Relaxed structures: Fm-3m Ar(100) on R-3m AgInO2(01-12)

8 cells of Ar(100) on 5 of AgInO2(01-12), with [011] along [20-2-1]; the film is strained by +0.5% and +0.1% in the plane and −0.1% along its normal. The learned potential PET-MAD placed the film on the substrate, for up to three pairs of terminations. DFT then relaxed up to 6 Å on each side of the interface, with the rest of the substrate held and the rest of the film rigid, and the same atoms of each slab alone.

The interface (Ag45Ar56In45O90), relaxed in r2SCAN+rVV10:
236
Lattice="3.2755 6.5816 0 -13.1019 6.5816 0 0 0 56" pbc="T T F"
O -3.276 2.051 6.973
O -0.001 2.051 6.973
O -9.827 8.633 6.973
O -6.552 8.633 6.973
O -3.276 8.633 6.973
In -4.914 3.17 7.612
In -1.638 3.17 7.612
In -11.465 9.751 7.612
In -8.189 9.751 7.612
In -4.914 9.751 7.612
Ag 0.001 0.081 7.665
Ag -9.826 6.663 7.665
Ag -6.55 6.663 7.665
Ag -3.275 6.663 7.665
Ag 0.001 6.663 7.665
O -6.551 4.594 8.075
O -3.276 4.594 8.075
O 0 4.594 8.075
O -9.826 11.176 8.075
O -6.551 11.176 8.075
O -4.913 2.88 9.744
O -1.638 2.88 9.744
O -11.464 9.462 9.744
O -8.189 9.462 9.744
O -4.913 9.462 9.744
In -6.551 4.196 10.246
In -3.275 4.196 10.246
In 0 4.196 10.246
In -9.826 10.778 10.246
In -6.551 10.778 10.246
Ag -1.635 0.893 10.331
Ag -11.461 7.475 10.331
Ag -8.186 7.475 10.331
Ag -4.911 7.475 10.331
Ag -1.635 7.475 10.331
O -8.188 5.473 10.862
O -4.913 5.473 10.862
O -1.637 5.473 10.862
O 1.638 5.473 10.862
O -8.188 12.055 10.862
O -6.551 3.678 12.375
O -3.276 3.678 12.375
O 0 3.678 12.375
O -9.826 10.26 12.375
O -6.551 10.26 12.375
Ag -3.276 1.691 12.971
Ag 0 1.691 12.971
In -8.189 4.982 12.971
In -4.913 4.982 12.971
In -1.638 4.982 12.971
In 1.638 4.982 12.971
Ag -9.826 8.273 12.971
Ag -6.551 8.273 12.971
Ag -3.276 8.273 12.971
In -8.189 11.564 12.971
O -9.826 6.286 13.567
O -6.551 6.286 13.567
O -3.276 6.286 13.567
O 0 6.286 13.567
O -9.826 12.868 13.567
O -8.189 4.493 15.092
O -4.913 4.493 15.092
O -1.638 4.493 15.092
O 1.638 4.493 15.092
O -8.189 11.075 15.092
Ag -4.913 2.506 15.688
Ag -1.638 2.506 15.688
In -9.826 5.797 15.688
In -6.551 5.797 15.688
In -3.276 5.797 15.688
In 0 5.797 15.688
Ag -11.464 9.088 15.688
Ag -8.189 9.088 15.688
Ag -4.913 9.088 15.688
In -9.826 12.379 15.688
O -11.464 7.101 16.284
O -8.189 7.101 16.284
O -4.913 7.101 16.284
O -1.638 7.101 16.284
O 1.638 7.101 16.284
O -9.826 5.309 17.809
O -6.551 5.309 17.809
O -3.276 5.309 17.809
O 0 5.309 17.809
O -9.826 11.89 17.809
Ag -6.551 3.322 18.405
Ag -3.276 3.321 18.405
Ag 0 3.321 18.405
In -11.464 6.612 18.405
In -8.189 6.612 18.405
In -4.913 6.612 18.405
In -1.638 6.612 18.405
In 1.638 6.612 18.405
Ag -9.826 9.903 18.405
Ag -6.551 9.903 18.405
O 0 1.334 19.001
O -9.826 7.916 19.001
O -6.551 7.916 19.001
O -3.276 7.916 19.001
O 0 7.916 19.001
O -11.464 6.124 20.526
O -8.189 6.124 20.526
O -4.913 6.123 20.526
O -1.638 6.124 20.526
O 1.638 6.123 20.526
In 0 0.846 21.122
Ag -8.189 4.137 21.122
Ag -4.913 4.136 21.122
Ag -1.638 4.136 21.122
Ag 1.638 4.136 21.122
In -9.826 7.427 21.122
In -6.551 7.427 21.122
In -3.276 7.427 21.122
In 0 7.427 21.122
Ag -8.189 10.718 21.122
O -1.638 2.15 21.718
O -11.464 8.731 21.718
O -8.189 8.731 21.718
O -4.913 8.731 21.718
O -1.638 8.731 21.718
O 0 0.357 23.243
O -9.826 6.939 23.243
O -6.551 6.939 23.243
O -3.275 6.939 23.243
O 0 6.939 23.243
In -1.638 1.661 23.839
Ag -9.826 4.952 23.839
Ag -6.551 4.952 23.839
Ag -3.276 4.952 23.839
Ag 0 4.952 23.839
In -11.464 8.242 23.839
In -8.189 8.242 23.839
In -4.913 8.242 23.839
In -1.638 8.242 23.839
Ag -9.826 11.533 23.839
O -3.276 2.965 24.435
O 0 2.965 24.435
O -9.826 9.546 24.435
O -6.551 9.546 24.435
O -3.276 9.546 24.435
O -1.64 1.176 25.961
O -11.466 7.756 25.961
O -8.188 7.756 25.96
O -4.913 7.758 25.961
O -1.639 7.758 25.962
Ag -8.188 5.758 26.494
Ag -4.914 5.76 26.497
Ag -1.639 5.759 26.497
Ag 1.637 5.758 26.493
Ag -8.191 12.338 26.494
In -3.277 2.461 26.565
In -0.002 2.46 26.564
In -9.827 9.039 26.563
In -6.551 9.041 26.563
In -3.276 9.041 26.566
O -4.915 3.774 27.087
O -1.641 3.773 27.084
O 1.637 3.771 27.077
O -8.19 10.352 27.081
O -4.913 10.354 27.083
O -3.28 2.056 28.741
O -0.003 2.052 28.741
O -9.828 8.631 28.741
O -6.551 8.635 28.739
O -3.276 8.636 28.746
Ag -9.833 6.567 29.149
Ag -6.558 6.568 29.138
Ag -0.009 6.572 29.138
Ag -9.827 13.149 29.135
In -4.915 3.474 29.213
In -1.641 3.47 29.21
In 1.637 3.469 29.202
Ag -3.268 6.568 29.153
In -8.192 10.049 29.207
In -4.916 10.054 29.208
O -6.556 4.603 29.836
O -3.276 4.597 29.849
O 0.001 4.601 29.816
O -9.829 11.181 29.823
O -6.557 11.179 29.832
Ar -1.78 1.728 32.094
Ar -8.048 8.395 32.09
Ar -4.838 6.653 32.372
Ar -2.074 9.203 32.38
Ar -11.849 6.087 32.519
Ar -11.382 9.685 32.473
Ar -1.294 5.554 32.591
Ar -8.463 4.677 32.787
Ar 1.643 5.698 35.139
Ar -3.202 3.928 35.259
Ar -8.255 10.383 35.331
Ar -9.8 7.098 35.372
Ar -4.878 8.871 35.428
Ar 0.055 2.313 35.483
Ar -6.436 5.585 35.512
Ar -1.621 7.301 35.558
Ar -2.416 1.462 38.026
Ar -5.692 3.108 38.026
Ar -8.967 4.753 38.026
Ar -0.778 4.753 38.026
Ar -12.243 6.399 38.026
Ar -4.054 6.399 38.026
Ar -7.329 8.044 38.026
Ar -10.605 9.689 38.026
Ar 0.04 2.285 40.612
Ar -3.235 3.93 40.612
Ar -6.511 5.576 40.612
Ar 1.678 5.576 40.612
Ar -9.786 7.221 40.612
Ar -1.597 7.221 40.612
Ar -4.873 8.867 40.612
Ar -8.148 10.512 40.612
Ar -2.416 1.462 43.199
Ar -5.692 3.108 43.199
Ar -8.967 4.753 43.199
Ar -0.778 4.753 43.199
Ar -12.243 6.399 43.199
Ar -4.054 6.399 43.199
Ar -7.329 8.044 43.199
Ar -10.605 9.689 43.199
Ar 0.029 2.279 45.982
Ar -3.247 3.924 45.982
Ar -6.522 5.57 45.982
Ar 1.666 5.57 45.982
Ar -9.798 7.215 45.982
Ar -1.609 7.215 45.982
Ar -4.885 8.86 45.982
Ar -8.16 10.506 45.982
Ar -2.445 1.452 48.712
Ar -5.721 3.097 48.712
Ar -8.996 4.743 48.712
Ar -0.808 4.743 48.712
Ar -12.272 6.388 48.712
Ar -4.083 6.388 48.712
Ar -7.359 8.033 48.712
Ar -10.634 9.679 48.712

The strained slab of Fm-3m Ar(100) alone (Ar56), relaxed in r2SCAN+rVV10:
56
Lattice="3.2755 6.5816 0 -13.1019 6.5816 0 0 0 30.24" pbc="T T F"
Ar -2.411 1.486 7.053
Ar -5.705 3.118 7.052
Ar -8.978 4.765 7.056
Ar -0.77 4.778 7.053
Ar -12.259 6.403 7.053
Ar -4.061 6.404 7.059
Ar -7.332 8.063 7.054
Ar -10.614 9.706 7.052
Ar 0.054 2.309 9.792
Ar -3.215 3.945 9.798
Ar -6.499 5.592 9.789
Ar 1.691 5.604 9.793
Ar -9.776 7.238 9.791
Ar -1.601 7.247 9.789
Ar -4.867 8.884 9.793
Ar -8.132 10.522 9.796
Ar -2.373 1.499 12.503
Ar -5.648 3.144 12.503
Ar -8.924 4.79 12.503
Ar -0.735 4.79 12.503
Ar -12.199 6.435 12.503
Ar -4.011 6.435 12.503
Ar -7.286 8.081 12.503
Ar -10.562 9.726 12.503
Ar 0.084 2.322 15.089
Ar -3.192 3.967 15.089
Ar -6.467 5.612 15.089
Ar 1.721 5.613 15.089
Ar -9.743 7.258 15.089
Ar -1.554 7.258 15.089
Ar -4.83 8.903 15.089
Ar -8.105 10.549 15.089
Ar -2.373 1.499 17.675
Ar -5.648 3.144 17.675
Ar -8.924 4.79 17.675
Ar -0.735 4.79 17.675
Ar -12.199 6.435 17.675
Ar -4.011 6.435 17.675
Ar -7.286 8.081 17.675
Ar -10.562 9.726 17.675
Ar 0.072 2.315 20.458
Ar -3.204 3.961 20.458
Ar -6.479 5.606 20.458
Ar 1.71 5.606 20.458
Ar -9.755 7.252 20.458
Ar -1.566 7.252 20.458
Ar -4.841 8.897 20.458
Ar -8.117 10.542 20.458
Ar -2.402 1.488 23.189
Ar -5.678 3.134 23.189
Ar -8.953 4.779 23.189
Ar -0.764 4.779 23.189
Ar -12.229 6.425 23.189
Ar -4.04 6.425 23.189
Ar -7.315 8.07 23.189
Ar -10.591 9.715 23.189
